Relaxed point defects in MgCd3Te4 (P-43m)

Each is one defect in a periodic cell, named by the atoms that it adds and removes. Nearby atoms may have rearranged, and its site needn't be the most stable one. Unless it was free, the lattice is the bulk crystal's, which may come from another functional.

One interstitial O atom (Cd36Mg12OTe48, charge -2), loosely relaxed in r2SCAN+rVV10:
97
Lattice="6.4961 12.9922 6.4961 6.4961 6.4961 -12.9922 -6.4961 12.9922 -6.4961" pbc="T T T"
Te 1.4 21.113 -17.844
Cd 0.085 16.312 -16.176
Te 1.747 18.031 -14.728
Te 4.917 14.549 -14.52
Te 4.897 27.614 -14.528
Te 4.886 21.098 -14.38
Cd 3.217 16.31 -13.077
Mg 0.053 19.471 -13.076
Mg 0.012 13.021 -12.96
Cd -3.233 16.26 -12.957
Cd 3.259 9.777 -12.936
Mg 6.523 19.482 -12.905
Cd 3.213 22.771 -12.911
Te 1.659 14.629 -11.415
Te 8.071 14.613 -11.369
Te 4.876 17.87 -11.36
Te -1.588 17.951 -11.417
Te 1.576 21.078 -11.361
Te 8.133 21.129 -11.352
Te 8.047 27.544 -11.368
Te 4.828 11.458 -11.309
Te 4.885 24.416 -11.339
Cd 0.034 16.292 -9.825
Cd 3.249 6.551 -9.705
Cd 6.406 9.787 -9.683
Cd 9.706 13.06 -9.675
Cd 6.487 16.255 -9.722
Cd 3.246 19.494 -9.733
Cd 9.751 19.517 -9.71
Cd -0.005 22.728 -9.722
Cd 6.506 22.763 -9.723
Cd 3.265 26.026 -9.694
Cd 0.039 9.859 -9.595
Cd 3.118 12.978 -9.615
Te -1.585 14.607 -8.321
Te 8.084 11.405 -8.059
Te 4.909 14.594 -8.097
Te 1.606 17.893 -8.079
Te 8.1 17.905 -8.07
Te 4.907 21.095 -8.097
Te 11.377 21.129 -8.079
Te 1.611 24.385 -8.081
Te 8.112 24.403 -8.077
Te 4.922 27.633 -8.075
Te 4.83 8.157 -8.013
Te 1.41 11.588 -7.879
Cd 3.119 9.85 -6.498
Mg 6.479 13.007 -6.451
Cd 3.328 16.298 -6.496
Mg 0.02 19.539 -6.482
Mg 12.938 19.474 -6.483
Cd 3.269 22.737 -6.481
Mg -0.008 6.519 -6.447
Cd 9.736 16.26 -6.446
Mg 6.531 19.548 -6.448
Cd -2.915 15.905 -6.162
Mg -0.463 13.456 -6.007
Te -1.595 11.142 -4.857
Te 4.9 11.368 -4.867
O -1.585 14.576 -4.901
Te 1.846 14.603 -4.87
Te 4.931 17.944 -4.861
Te -1.614 18.081 -4.851
Te 1.633 21.118 -4.859
Te 4.915 24.364 -4.891
Te 1.646 8.066 -4.843
Te 8.09 14.611 -4.848
Te 11.361 17.884 -4.831
Te 8.088 21.172 -4.817
Cd -2.912 13.309 -3.57
Cd -0.318 15.898 -3.563
Cd 3.217 25.968 -3.298
Cd 0.064 3.33 -3.15
Cd 3.208 6.411 -3.162
Cd -3.222 6.524 -3.237
Cd 0.047 9.669 -3.164
Cd 3.332 12.983 -3.172
Cd 6.49 16.269 -3.209
Cd 3.182 19.422 -3.17
Cd 0.006 22.732 -3.208
Te 1.464 17.751 -1.727
Te 4.881 8.109 -1.594
Te 1.622 11.397 -1.563
Te 8.105 17.909 -1.572
Te 4.89 21.058 -1.621
Te 1.615 24.385 -1.574
Te 4.919 14.632 -1.529
Te 1.746 4.758 -1.43
Mg 0.05 6.405 0.013
Cd 3.255 9.731 0.038
Mg 6.503 12.995 0.038
Cd 3.19 16.336 -0.037
Mg 0.04 19.41 -0.04
Cd 3.218 22.649 0.005
Te 4.892 11.387 1.646
Te 8.07 14.633 1.615
Te 4.896 17.874 1.634

One interstitial O atom (Cd36Mg12OTe48, charge -1, atomic moments summing to 0.7 μB), loosely relaxed in r2SCAN+rVV10:
97
Lattice="6.4961 12.9922 6.4961 6.4961 6.4961 -12.9922 -6.4961 12.9922 -6.4961" pbc="T T T"
Te 1.406 21.115 -17.826
Cd 3.25 13.002 -16.221
Cd 0.078 16.317 -16.2
Te 1.76 18.04 -14.722
Te 4.901 14.53 -14.513
Te 4.889 27.619 -14.525
Te 4.88 21.102 -14.331
Cd 3.251 16.308 -13.054
Mg 0.043 19.527 -13.053
Mg 0.008 13.02 -12.954
Cd 3.257 9.769 -12.932
Mg 6.527 19.462 -12.867
Cd 3.198 22.784 -12.859
Te 1.649 14.641 -11.413
Te 8.079 14.612 -11.355
Te -1.583 17.959 -11.414
Te 8.038 27.536 -11.363
Te 4.821 11.451 -11.3
Te 4.875 17.857 -11.328
Te 1.576 21.078 -11.32
Te 8.125 21.122 -11.328
Te 4.878 24.421 -11.304
Cd 0.026 16.297 -9.811
Cd 3.235 6.544 -9.701
Cd 6.395 9.798 -9.658
Cd 9.7 13.056 -9.655
Cd 6.49 16.236 -9.691
Cd 3.238 19.476 -9.701
Cd 9.757 19.515 -9.693
Cd 6.499 22.754 -9.699
Cd 3.27 26.057 -9.66
Cd 0.037 9.85 -9.601
Cd 3.102 12.971 -9.615
Te -1.588 14.615 -8.273
Te 4.902 14.572 -8.083
Te 1.598 17.883 -8.064
Te 8.099 17.904 -8.059
Te 4.9 21.085 -8.08
Te 11.383 21.133 -8.068
Te 1.617 24.397 -8.065
Te 8.102 24.392 -8.06
Te 4.935 27.669 -8.055
Te 4.81 8.162 -8.01
Te 8.088 11.397 -8.042
Te 1.387 11.586 -7.877
Cd 3.101 9.858 -6.492
Cd 3.347 16.306 -6.499
Mg 0.026 19.545 -6.475
Mg 12.933 19.469 -6.477
Cd 3.274 22.741 -6.473
Cd 3.246 3.281 -6.445
Mg -0.025 6.509 -6.445
Mg 6.476 12.994 -6.43
Cd 9.716 16.254 -6.434
Mg 6.531 19.544 -6.44
Cd -2.933 15.924 -6.148
Mg -0.478 13.472 -5.964
Te -1.603 11.151 -4.856
Te 4.877 11.371 -4.852
Te 1.83 14.622 -4.862
Te 4.915 24.375 -4.875
Te 1.623 8.067 -4.842
O -1.603 14.548 -4.783
Te 8.082 14.606 -4.832
Te 4.929 17.944 -4.844
Te 11.353 17.887 -4.83
Te -1.604 18.054 -4.832
Te 1.629 21.122 -4.846
Te 8.083 21.168 -4.812
Cd -2.961 13.283 -3.485
Cd -0.294 15.918 -3.489
Cd 3.218 25.974 -3.284
Cd 3.209 6.427 -3.153
Cd 6.478 9.753 -3.199
Cd 6.483 16.263 -3.194
Cd 3.171 19.422 -3.175
Cd 0.004 22.742 -3.198
Cd 0.057 3.339 -3.142
Cd 0.032 9.649 -3.139
Cd 3.312 12.985 -3.148
Te 1.458 17.746 -1.703
Te 4.872 8.113 -1.575
Te 1.601 11.39 -1.552
Te 8.096 17.91 -1.566
Te 4.874 21.063 -1.608
Te 1.608 24.393 -1.566
Te 4.91 14.627 -1.515
Te 1.742 4.765 -1.421
Mg 0.048 6.407 0.041
Cd 3.181 16.309 -0.013
Mg -0.004 19.409 -0.025
Cd 3.184 22.645 0.001
Cd 3.247 9.748 0.05
Mg 6.503 12.994 0.056
Te 8.072 14.639 1.634
Te 4.882 17.869 1.64
Te 4.889 11.393 1.657

One interstitial O atom (Cd36Mg12OTe48, charge +1, atomic moments summing to 0.7 μB), loosely relaxed in r2SCAN+rVV10:
97
Lattice="6.4961 12.9922 6.4961 6.4961 6.4961 -12.9922 -6.4961 12.9922 -6.4961" pbc="T T T"
O 0.586 20.582 -18.412
Te 1.961 21.489 -17.507
Te 1.606 17.876 -14.619
Mg 0.017 12.973 -12.99
Cd -3.242 16.234 -12.993
Cd 3.254 16.236 -13.002
Mg 0.029 19.501 -12.996
Cd 3.279 22.757 -12.932
Te 4.902 11.359 -11.398
Te 1.616 14.589 -11.392
Te -1.586 17.879 -11.402
Te 4.881 17.876 -11.389
Te 1.615 21.101 -11.377
Te 8.084 21.101 -11.4
Te 4.918 24.4 -11.346
Cd 3.259 12.982 -9.757
Cd 0.013 16.238 -9.758
Cd 6.482 29.218 -9.756
Cd 0.005 9.738 -9.744
Cd 6.487 16.234 -9.746
Cd 3.263 19.496 -9.741
Cd 0.006 22.745 -9.736
Cd 6.518 22.741 -9.721
Cd 3.255 25.994 -9.718
Cd 9.742 25.972 -9.736
Cd 6.462 9.969 -9.545
Te 4.922 8.097 -8.13
Te 1.615 11.381 -8.108
Te -1.609 14.576 -8.109
Te 4.88 14.593 -8.106
Te 1.61 17.874 -8.113
Te 8.091 17.864 -8.112
Te 4.903 21.089 -8.097
Te 1.609 24.374 -8.093
Te 8.132 24.361 -8.075
Te 4.911 27.579 -8.078
Te 8.17 11.515 -7.97
Cd -3.123 16.39 -6.604
Mg 12.842 19.358 -6.611
Mg -0.001 6.495 -6.494
Cd 3.264 9.736 -6.512
Mg 0.019 12.994 -6.495
Cd 3.251 16.249 -6.495
Cd 9.689 16.195 -6.495
Mg 0.035 19.515 -6.523
Mg 6.501 19.475 -6.497
Cd 3.264 22.742 -6.501
Cd 9.767 22.671 -6.499
Mg 6.448 13.052 -6.421
Te 1.613 8.101 -4.904
Te -1.598 11.373 -4.909
Te 4.874 11.373 -4.878
Te 1.609 14.601 -4.89
Te 11.327 17.796 -4.896
Te -1.551 17.937 -4.859
Te 4.892 17.879 -4.886
Te 1.624 21.09 -4.902
Te 8.101 21.076 -4.885
Te 4.903 24.372 -4.888
Te 8.076 14.598 -4.831
Cd 3.263 6.499 -3.276
Cd 0.011 9.735 -3.253
Cd 9.763 19.472 -3.274
Cd 0.011 22.729 -3.276
Cd 3.234 25.969 -3.269
Cd 3.243 13 -3.237
Cd 0.042 16.256 -3.237
Cd 6.49 16.272 -3.208
Cd 3.258 19.497 -3.248
Cd -3.119 12.937 -3.149
Te 1.584 4.883 -1.647
Te -1.596 8.092 -1.61
Te 4.887 8.091 -1.615
Te 1.603 11.38 -1.613
Te 4.886 14.597 -1.597
Te 1.622 17.902 -1.598
Te 8.122 17.899 -1.588
Te -1.58 21.115 -1.594
Te 4.899 21.091 -1.602
Te 1.62 24.352 -1.629
Te -1.549 14.643 -1.547
Mg 0.007 6.49 0.001
Cd 3.247 9.736 -0.013
Mg 0.017 12.976 0.018
Mg 6.489 12.983 0
Cd 3.246 16.242 0.004
Mg 0.007 19.496 0.008
Cd 3.237 22.72 -0.005
Te 1.602 8.098 1.6
Te 4.883 11.367 1.591
Te 8.103 14.589 1.591
Te 4.888 17.886 1.598
Te 1.614 21.084 1.614
Cd 3.203 12.965 3.199
Cd 6.468 16.208 3.219
Cd 3.269 6.551 3.256
Te 4.834 14.568 4.804

One interstitial P atom (Cd18Mg6PTe24, charge -3), relaxed in r2SCAN+rVV10:
49
Lattice="6.4961 -6.4961 6.4961 6.4961 -6.4961 -6.4961 6.4961 12.9922 0" pbc="T T T"
Te 11.58 4.983 -4.918
Te 7.794 -4.548 -4.478
Cd 9.751 -6.512 -3.659
Cd 9.636 -0.081 -3.275
Cd 9.959 6.652 -3.271
Cd 12.974 -3.267 -3.198
Cd 13.013 3.266 -3.201
Cd 6.237 -2.921 -2.93
Te 5.284 1.977 -1.929
Te 8.175 -8.047 -1.651
Te 11.308 -4.944 -1.655
Te 14.69 -1.62 -1.671
Te 11.295 1.623 -1.672
Te 8.176 5.064 -1.715
Te 4.757 -4.73 -1.36
Te 7.981 -1.38 -1.367
Te 18.008 1.378 -1.367
Mg 12.992 0.002 -0.182
Cd 16.479 -3.174 -0.071
Cd 9.495 3.168 -0.079
Cd 9.877 -9.682 -0.044
Mg 6.524 -6.46 -0.012
Mg 12.956 -6.522 -0.009
Cd 9.616 -3.31 -0.043
P 3.248 -0.03 -0.015
Mg 6.495 6.503 0.026
Cd 3.149 -2.731 0.097
Mg 0.639 -0.037 0.066
Mg 5.852 0.019 0.078
Cd 3.355 2.734 0.107
Te 14.727 -4.847 1.429
Te 11.305 -1.499 1.417
Te 14.675 1.505 1.416
Te 11.238 4.854 1.409
Te 7.902 1.511 1.572
Te 4.866 4.824 1.606
Te 8.135 8.177 1.599
Te 11.248 -7.924 1.707
Te 8.24 -5.067 1.704
Te 5.224 -1.964 2.04
Cd 13.227 -2.942 2.878
Cd 12.729 2.942 2.853
Cd 9.521 -0.156 3.222
Cd 9.852 6.58 3.22
Cd 6.786 -3.577 3.595
Cd 9.722 -6.508 3.825
Te 14.165 4.506 4.556
Te 11.301 1.435 4.778
Te 8.246 -1.751 5.158

One interstitial P atom (Cd18Mg6PTe24, charge -1), loosely relaxed in r2SCAN+rVV10:
49
Lattice="6.4961 -6.4961 6.4961 6.4961 -6.4961 -6.4961 6.4961 12.9922 0" pbc="T T T"
Te 8.163 1.701 -4.858
Te 8.174 -4.765 -4.757
Te 11.414 5.007 -4.765
Cd 13.062 3.291 -3.257
Cd 9.816 -6.441 -3.208
Cd 6.53 -3.142 -3.192
Cd 9.762 0.035 -3.233
Cd 9.761 6.571 -3.149
Te 8.182 -8.079 -1.578
Te 4.914 -4.773 -1.56
Te 11.455 -4.811 -1.569
Te 14.668 -1.612 -1.578
Te 4.942 1.705 -1.632
Te 11.416 1.664 -1.613
Te 8.03 5.029 -1.583
Te 8.13 -1.521 -1.532
P 2.381 -0.963 -0.965
Mg 13.002 -0.008 -0.058
Cd 9.68 3.304 -0.111
Cd 9.87 -9.735 -0.033
Mg 6.545 -6.434 -0.046
Cd 9.741 -3.247 0.026
Cd 16.4 -3.196 0.022
Mg 6.462 0.082 0.018
Mg 6.548 6.801 -0.016
Mg 13.034 -6.418 0.061
Cd 3.499 -2.974 0.102
Mg 0.266 -0.051 0.057
Cd 3.4 3.283 0.117
Te 11.299 4.992 1.44
Te 14.689 1.544 1.484
Te 11.41 -8.049 1.624
Te 8.161 -4.935 1.646
Te 11.375 -1.562 1.587
Te 8.097 1.68 1.572
Te 5.011 5.05 1.621
Te 8.296 8.217 1.66
Te 5.169 -1.531 1.871
Cd 12.692 2.99 2.748
Cd 13.018 -3.152 3.243
Cd 9.511 -0.153 3.172
Cd 6.534 3.326 3.247
Cd 9.8 6.52 3.309
Cd 9.71 -6.595 3.358
Cd 6.625 -3.361 3.401
Te 11.154 1.44 4.773
Te 5.017 -4.994 4.992
Te 8.111 -1.66 5.057
Te 13.495 3.899 5.168

One interstitial P atom (Cd18Mg6PTe24, charge +3), relaxed in r2SCAN+rVV10:
49
Lattice="6.4961 -6.4961 6.4961 6.4961 -6.4961 -6.4961 6.4961 12.9922 0" pbc="T T T"
Te 8.036 -4.805 -4.961
Te 8.129 1.605 -4.88
Te 11.364 4.844 -4.876
Cd 9.757 0.009 -3.258
Cd 9.721 6.432 -3.261
Cd 12.902 3.171 -3.245
Cd 6.576 3.263 -3.25
Cd 9.952 -6.713 -3.042
Cd 6.466 -3.247 -3.018
Te 4.975 1.55 -1.664
Te 14.5 4.896 -1.663
Te 11.433 -11.357 -1.568
Te 11.379 -4.825 -1.631
Te 8.14 -1.585 -1.591
Te 11.351 1.577 -1.568
Te 8.124 4.867 -1.574
Te 11.334 8.037 -1.598
Te 8.099 11.295 -1.623
Te 14.606 -1.607 -1.549
P 12.998 -9.767 -0.007
Mg 12.998 -6.348 -0.012
Cd 16.245 -3.271 -0.004
Cd 9.747 -3.222 0.007
Mg 6.543 -0.009 0.012
Mg 12.954 -0.014 0.009
Cd 3.486 3.243 -0.038
Cd 9.738 3.226 0.024
Cd 16.012 3.23 -0.021
Mg 6.536 6.473 0.005
Mg 12.947 6.476 0.006
Cd 9.712 9.662 -0.004
Mg 6.496 12.814 0.012
Te 11.429 -8.178 1.538
Te 8.146 -4.952 1.541
Te 4.852 -1.611 1.518
Te 11.402 -1.664 1.629
Te 14.573 1.548 1.631
Te 8.073 1.601 1.641
Te 4.919 4.913 1.629
Te 11.417 4.851 1.625
Te 8.089 8.105 1.643
Cd 6.489 -3.28 3.032
Cd 9.905 0.132 3.105
Cd 9.605 6.316 3.114
Cd 12.958 3.168 3.251
Cd 6.537 3.3 3.252
Cd 9.599 -6.399 3.406
Te 8.052 -1.682 4.908
Te 11.384 1.569 4.939

One interstitial P atom (Cd18Mg6PTe24, charge -2, atomic moments summing to 0.6 μB), relaxed in r2SCAN+rVV10:
49
Lattice="6.4961 -6.4961 6.4961 6.4961 -6.4961 -6.4961 6.4961 12.9922 0" pbc="T T T"
Te 7.987 -4.918 -4.866
Te 11.36 4.832 -4.903
Te 11.344 -1.192 -4.812
Cd 10.061 -6.335 -3.34
Cd 12.659 -3.309 -3.3
Cd 9.708 6.443 -3.283
Cd 6.517 -3.263 -3.177
Cd 13.035 3.313 -3.213
Cd 9.664 0.187 -3.094
Te 4.883 1.582 -1.99
Te 8.238 -8.028 -1.706
Te 14.493 -1.679 -1.696
Te 11.359 8.017 -1.652
Te 1.683 -1.63 -1.612
Te 8.048 4.879 -1.61
Te 8.007 -1.515 -1.534
Te 17.864 1.463 -1.549
Te 11.418 1.746 -1.536
Te 11.385 -4.88 -1.197
Cd 16.216 -3.221 -0.089
Mg 13.01 0.018 -0.071
Cd 16.22 3.216 -0.083
Mg 13.025 6.447 -0.098
Mg 6.5 6.59 -0.023
Cd 9.749 9.617 0.011
Mg 6.531 12.91 0.04
Mg 13.079 -6.591 0.08
Cd 9.635 -3.155 0.102
Mg 6.226 0.08 0.056
Cd 3.533 3.176 0.123
Cd 9.716 3.307 0.082
Te 11.419 -8.248 1.557
Te 8.032 -4.945 1.573
Te 14.632 -4.839 1.569
Te 11.353 -1.463 1.57
P 4.962 1.627 1.554
Te 8.179 1.597 1.621
Te 14.597 1.601 1.576
Te 11.42 4.951 1.602
Te 8.081 8.096 1.646
Te 4.939 -1.941 1.654
Cd 9.748 -6.579 3.047
Cd 12.966 -3.173 3.07
Cd 13.028 3.293 3.218
Cd 9.697 0.002 3.329
Cd 9.699 6.45 3.267
Cd 6.553 -3.39 3.389
Te 11.416 1.67 4.84
Te 8.203 -1.727 4.987

One interstitial P atom (Cd18Mg6PTe24, atomic moments summing to 0.5 μB), relaxed in r2SCAN+rVV10:
49
Lattice="6.4961 -6.4961 6.4961 6.4961 -6.4961 -6.4961 6.4961 12.9922 0" pbc="T T T"
Mg 6.724 -6.445 -6.317
Te 11.455 -1.505 -4.85
Te 8.165 1.678 -4.864
Te 11.41 4.993 -4.796
Te 8.198 -4.723 -4.728
Cd 9.809 -6.441 -3.19
Cd 6.524 -3.12 -3.17
Cd 9.762 0.043 -3.216
Cd 13.035 3.291 -3.246
Cd 9.766 6.572 -3.163
Te 8.157 -8.074 -1.591
Te 4.894 -4.762 -1.559
Te 11.454 -4.835 -1.56
Te 14.654 -1.62 -1.592
Te 4.975 1.729 -1.635
Te 11.413 1.664 -1.603
Te 8.067 5.004 -1.589
Te 8.14 -1.523 -1.525
P 2.388 -0.835 -0.998
Mg 12.998 -0.017 -0.064
Cd 9.692 3.291 -0.075
Cd 9.846 -9.726 -0.048
Mg 6.535 -6.432 -0.038
Cd 9.757 -3.245 0.025
Cd 16.348 -3.203 0.027
Mg 6.49 0.093 0.007
Mg 6.509 6.641 0.021
Mg 13.041 -6.435 0.054
Cd 3.389 -3.072 0.138
Cd 3.369 3.293 0.056
Te 14.698 1.533 1.474
Te 11.328 4.978 1.489
Te 11.416 -8.07 1.61
Te 8.153 -4.92 1.637
Te 11.389 -1.563 1.589
Te 8.112 1.663 1.599
Te 8.215 8.154 1.67
Te 5.071 -1.539 1.774
Cd 12.711 2.947 2.759
Cd 13.046 -3.145 3.218
Cd 9.59 -0.115 3.197
Cd 9.795 -6.52 3.292
Cd 6.587 -3.33 3.342
Cd 6.527 3.291 3.253
Cd 9.799 6.508 3.321
Te 11.232 1.489 4.814
Te 5.017 -4.977 4.98
Te 8.099 -1.642 4.996
Te 13.663 3.96 5.167

One interstitial P atom (Cd36Mg12PTe48, charge +1), relaxed in r2SCAN+rVV10:
97
Lattice="6.4961 12.9922 6.4961 6.4961 6.4961 -12.9922 -6.4961 12.9922 -6.4961" pbc="T T T"
Cd 3.164 19.571 -16.211
Te 4.827 14.578 -14.564
Te 1.563 17.903 -14.609
Te 4.868 21.13 -14.614
Te 4.845 27.58 -14.596
Cd 3.213 16.264 -12.972
Mg 6.456 19.479 -13.017
Cd 3.297 22.716 -12.894
Mg 0.026 19.325 -12.787
Te 4.984 11.243 -11.639
Te 1.716 14.461 -11.372
Te 8.07 14.603 -11.406
Te 4.868 17.89 -11.379
Te 8.046 21.096 -11.433
Te 4.899 24.413 -11.353
Te -1.586 17.706 -11.261
Te 1.618 21.073 -11.337
P 5.835 8.882 -11.077
Cd 6.462 22.709 -9.756
Cd 6.475 29.238 -9.785
Cd 3.285 6.551 -9.725
Cd 3.372 12.855 -9.71
Cd 0.108 16.065 -9.699
Cd 6.473 16.248 -9.747
Cd 3.266 19.483 -9.683
Cd -0.01 22.724 -9.714
Cd 3.251 26.016 -9.713
Cd 6.37 9.575 -8.73
Te 8.011 24.443 -8.177
Te 1.603 11.357 -8.121
Te -1.6 14.509 -8.105
Te 4.922 14.553 -8.097
Te 1.62 17.827 -8.102
Te 8.085 17.883 -8.113
Te 4.906 21.088 -8.061
Te 1.609 24.384 -8.109
Te 4.892 27.636 -8.092
Te 8.169 11.458 -7.969
Te 4.591 7.834 -7.559
Cd -3.07 16.462 -6.749
Cd 9.611 22.702 -6.717
Mg 12.888 19.569 -6.577
Mg 0.018 12.967 -6.476
Cd 3.273 16.215 -6.494
Cd 9.745 16.281 -6.496
Mg 0.037 19.483 -6.522
Mg 6.523 19.482 -6.461
Cd 3.243 22.747 -6.5
Mg 6.455 25.998 -6.486
Mg 6.51 13.046 -6.384
Cd 3.052 9.84 -6.267
Te -4.779 14.701 -5.187
Te -1.696 11.456 -4.883
Te 1.619 14.578 -4.9
Te -1.57 17.901 -4.897
Te 4.892 17.875 -4.889
Te 11.394 17.942 -4.892
Te 1.604 21.092 -4.909
Te 8.139 21.121 -4.894
Te 4.871 24.392 -4.882
Te 1.442 8.114 -4.787
Te 4.88 11.411 -4.839
Te 8.12 14.67 -4.837
Cd 3.273 6.521 -3.354
Cd 0.027 16.224 -3.27
Cd 3.246 19.492 -3.263
Cd -0.032 22.697 -3.262
Cd 6.465 22.719 -3.275
Cd 3.182 25.968 -3.263
Cd -0.145 9.81 -3.185
Cd 3.238 13.012 -3.199
Cd 6.471 16.266 -3.199
Te 1.589 4.891 -1.767
Te 4.879 8.061 -1.621
Te 1.575 11.383 -1.61
Te 4.878 14.605 -1.573
Te 1.585 17.895 -1.632
Te 8.08 17.934 -1.604
Te 4.855 21.127 -1.617
Te 1.516 24.393 -1.633
Mg 0.11 6.527 -0.136
Cd 3.236 9.72 -0.044
Mg 6.48 12.968 -0.006
Cd 3.202 16.249 -0.014
Cd 9.715 16.284 -0.021
Mg -0.015 19.49 -0.016
Mg 6.457 19.519 -0.022
Cd 3.204 22.8 -0.041
Te 4.871 11.34 1.567
Te 8.096 14.59 1.557
Te 4.843 17.908 1.562
Te 1.588 21.126 1.56
Cd 3.178 12.938 3.141
Cd 6.443 16.215 3.132
Cd 3.24 6.51 3.185
Cd 3.221 19.514 3.199
Te 4.809 14.586 4.733

One interstitial P atom (Cd36Mg12PTe48, charge +2, atomic moments summing to 0.5 μB), relaxed in r2SCAN+rVV10:
97
Lattice="6.4961 12.9922 6.4961 6.4961 6.4961 -12.9922 -6.4961 12.9922 -6.4961" pbc="T T T"
Te 1.599 21.102 -17.867
Cd 3.26 12.999 -16.202
Te 1.597 17.868 -14.632
Mg 6.502 13.021 -12.972
Cd 3.263 16.251 -13.001
Mg 0.025 19.478 -13.001
Cd 3.241 22.73 -12.976
Cd 3.156 9.78 -12.923
Te 4.882 11.401 -11.383
Te 1.611 14.596 -11.425
Te -1.569 17.816 -11.43
Te 4.909 17.885 -11.405
Te 1.609 21.073 -11.395
Te 4.9 24.358 -11.396
Cd 6.495 16.241 -9.755
Cd 3.26 19.477 -9.764
Cd 0.02 22.732 -9.764
Cd 3.252 25.968 -9.768
Cd 6.507 29.18 -9.764
Cd 3.253 6.48 -9.733
Cd 6.429 9.801 -9.65
Cd 3.232 13.036 -9.736
Cd 9.745 13.02 -9.726
Cd 0.053 16.226 -9.749
Cd 6.471 22.718 -9.738
Te 4.883 8.073 -8.083
Te 1.627 11.369 -8.129
Te 8.125 11.391 -8.099
Te -1.566 14.559 -8.134
Te 4.915 14.592 -8.112
Te 1.631 17.867 -8.118
Te 8.126 17.857 -8.084
Te 4.896 21.067 -8.111
Te 1.628 24.354 -8.125
Te 8.099 24.362 -8.122
Te 4.907 27.555 -8.124
Cd 3.263 29.207 -6.557
Cd 3.251 9.75 -6.501
Mg 0.049 12.975 -6.516
Mg 6.498 12.98 -6.498
Cd 3.271 16.229 -6.51
Cd 9.769 16.189 -6.494
Cd -3.029 16.256 -6.495
Mg 0.046 19.471 -6.517
Mg 6.49 19.474 -6.51
Cd 3.265 22.722 -6.514
Mg 6.503 25.965 -6.508
Te 1.58 8.1 -4.917
Te -1.573 11.349 -4.948
Te 4.897 11.366 -4.898
Te 1.625 14.586 -4.916
Te 8.105 14.58 -4.904
Te 11.374 17.848 -4.87
Te -1.562 17.926 -4.851
Te 4.905 17.867 -4.907
Te 1.628 21.08 -4.913
Te 8.095 21.052 -4.88
Te 4.91 24.355 -4.908
Cd 3.432 6.631 -3.446
Cd 3.263 12.985 -3.273
Cd 0.053 16.226 -3.27
Cd 6.503 16.225 -3.273
Cd 3.268 19.474 -3.276
Cd 6.5 22.724 -3.253
Cd 3.282 25.936 -3.255
Cd 0.017 9.753 -3.237
Cd -3.084 12.841 -3.159
Cd 0.03 22.676 -3.245
Te 1.654 4.89 -1.665
Te -1.582 8.108 -1.602
Te 4.914 8.092 -1.6
Te 1.62 11.398 -1.617
Te -1.599 14.631 -1.625
Te 4.914 14.574 -1.63
Te 1.628 17.873 -1.629
Te 8.106 17.855 -1.621
Te -1.571 21.067 -1.592
Te 4.906 21.07 -1.626
Te 1.643 24.336 -1.627
P 0.335 2.892 -0.39
Mg 6.516 12.967 -0.054
Cd 3.265 16.211 -0.064
Cd 3.247 9.742 -0.03
Mg -0.002 12.993 -0.026
Mg 0.03 19.446 0.003
Mg 6.509 19.465 -0.039
Cd 3.26 22.672 -0.011
Mg 0.009 25.822 -0.007
Te 1.626 8.111 1.602
Te 4.957 11.333 1.57
Te 8.158 14.533 1.56
Te 1.603 14.624 1.578
Te 4.846 17.907 1.559
Te 1.63 21.058 1.605
Cd 3.097 12.782 3.026
Cd 6.515 16.237 2.99
Te 4.875 14.591 4.877

One interstitial B atom (BCd18Mg6Te24, charge +3), relaxed in r2SCAN+rVV10:
49
Lattice="6.4961 -6.4961 6.4961 6.4961 -6.4961 -6.4961 6.4961 12.9922 0" pbc="T T T"
Te 8.38 -5.132 -5.148
Te 11.332 4.842 -4.894
Te 8.106 1.54 -4.845
Cd 12.971 3.239 -3.305
Cd 9.842 0.052 -3.219
Cd 9.714 6.405 -3.236
Cd 9.731 -6.494 -2.979
Cd 6.286 -3.005 -2.994
Te 11.445 7.985 -1.674
Te 11.432 -4.833 -1.588
Te 8.197 -1.592 -1.625
Te 14.534 -1.643 -1.58
Te 11.446 1.63 -1.584
Te 17.78 1.59 -1.632
Te 14.542 4.823 -1.589
Te 8.117 4.868 -1.515
Te 1.914 -1.354 -1.36
Te 4.579 1.374 -1.366
Mg 12.965 -6.444 0.017
Cd 9.817 -3.213 -0.006
Cd 16.156 -3.249 0.015
B 3.245 0.01 -0.006
Mg 6.662 0.028 -0.007
Mg 12.989 -0.006 0.012
Mg 19.315 -0.015 0
Cd 9.835 3.243 0.011
Cd 16.173 3.216 -0.007
Cd 3.204 3.54 -0.015
Mg 13.009 6.441 0.01
Mg 6.496 6.496 0.01
Cd 9.788 9.474 -0.014
Te 4.602 -1.336 1.347
Te 11.42 -8.177 1.511
Te 8.073 -4.825 1.501
Te 14.633 1.564 1.638
Te 8.158 1.653 1.602
Te 4.919 4.925 1.632
Te 8.082 8.065 1.626
Te 11.355 -1.571 1.651
Te 11.381 4.952 1.654
Cd 9.747 -6.497 2.97
Cd 13.266 -2.994 3.023
Cd 12.714 2.977 3.007
Cd 6.514 3.241 3.198
Cd 9.766 0.085 3.26
Cd 9.637 6.433 3.28
Cd 6.724 -3.518 3.509
Te 8.026 -1.487 4.82
Te 11.37 1.624 4.978
